Relaxed structures: Ibam SiS2(010) on Fd-3m Ge(100)

1 cell of SiS2(010) on 2 of Ge(100), with [100] along [001]; the film is strained by +2.4% and +1.4% in the plane and −2.3% along its normal. The learned potential PET-MAD placed the film on the substrate, for up to three pairs of terminations. DFT then relaxed up to 6 Å on each side of the interface, with the rest of the substrate held and the rest of the film rigid, and the same atoms of each slab alone.

The interface (32 Ge, 4 H, 16 S and 8 Si atoms), relaxed in r2SCAN+rVV10:
60
Lattice="4.0008 4.0008 0 -4.0008 4.0008 0 0 0 56" pbc="T T F"
H -1.188 2.007 7.547
H 1.194 2.016 7.542
H -1.188 6.008 7.547
H 1.194 6.016 7.542
Ge 0.005 2.009 8.486
Ge 0.005 6.01 8.486
Ge 0.003 0.008 9.864
Ge 0.003 4.009 9.864
Ge -1.997 4.005 11.273
Ge 2.004 4.005 11.273
Ge -2 2.005 12.694
Ge 2.001 2.005 12.694
Ge 0 2 14.111
Ge 0 6.001 14.111
Ge 0 0 15.525
Ge 0 4.001 15.525
Ge -2 4.001 16.939
Ge 2 4.001 16.939
Ge -2 2 18.354
Ge 2 2 18.354
Ge 0 2 19.768
Ge 0 6.001 19.768
Ge 0 0 21.183
Ge 0 4.001 21.183
Ge -2 4.001 22.597
Ge 2 4.001 22.597
Ge -2 2 24.012
Ge 2 2 24.012
Ge -0.006 6.003 25.378
Ge 0.005 1.999 25.478
Ge 0.034 4.074 26.849
Ge 0.012 7.929 26.866
Ge -1.985 4.046 28.285
Ge 1.981 3.841 28.351
Ge -1.041 1.946 29.173
Ge 1.447 1.904 29.89
S -0.895 3.281 32.043
S 3.486 3.652 32.213
Si -0.638 1.515 33.254
Si -2.659 3.529 33.26
S 1.21 1.381 34.329
S 1.574 5.739 34.416
S 3.221 3.375 36.827
S -0.433 3.723 36.824
Si 1.394 3.548 37.929
Si -0.609 5.547 37.929
S 1.564 1.72 39.03
S 1.216 5.373 39.035
S -0.779 3.375 41.463
S 3.568 3.723 41.46
Si -0.609 1.546 42.566
Si -2.607 3.548 42.565
S 1.216 1.372 43.671
S 1.564 5.721 43.666
S 3.206 3.36 46.174
S -0.427 3.728 46.175
Si 1.389 3.543 47.294
Si -0.612 5.544 47.294
S 1.58 1.735 48.426
S 1.192 5.347 48.435

The strained slab of Ibam SiS2(010) alone (16 S and 8 Si atoms), relaxed in r2SCAN+rVV10:
24
Lattice="4.0008 4.0008 0 -4.0008 4.0008 0 0 0 30.24" pbc="T T F"
S -0.801 3.343 6.93
S 3.59 3.734 6.936
Si -0.605 1.54 8.071
Si -2.605 3.541 8.07
S 1.214 1.359 9.189
S 1.58 5.727 9.192
S 3.225 3.37 11.702
S -0.429 3.717 11.699
Si 1.398 3.542 12.804
Si -0.605 5.542 12.805
S 1.568 1.715 13.905
S 1.22 5.368 13.91
S -0.775 3.37 16.338
S 3.572 3.717 16.335
Si -0.605 1.541 17.441
Si -2.603 3.542 17.44
S 1.22 1.367 18.546
S 1.568 5.716 18.542
S 3.21 3.355 21.049
S -0.423 3.723 21.05
Si 1.393 3.537 22.169
Si -0.608 5.539 22.17
S 1.584 1.729 23.301
S 1.196 5.342 23.31
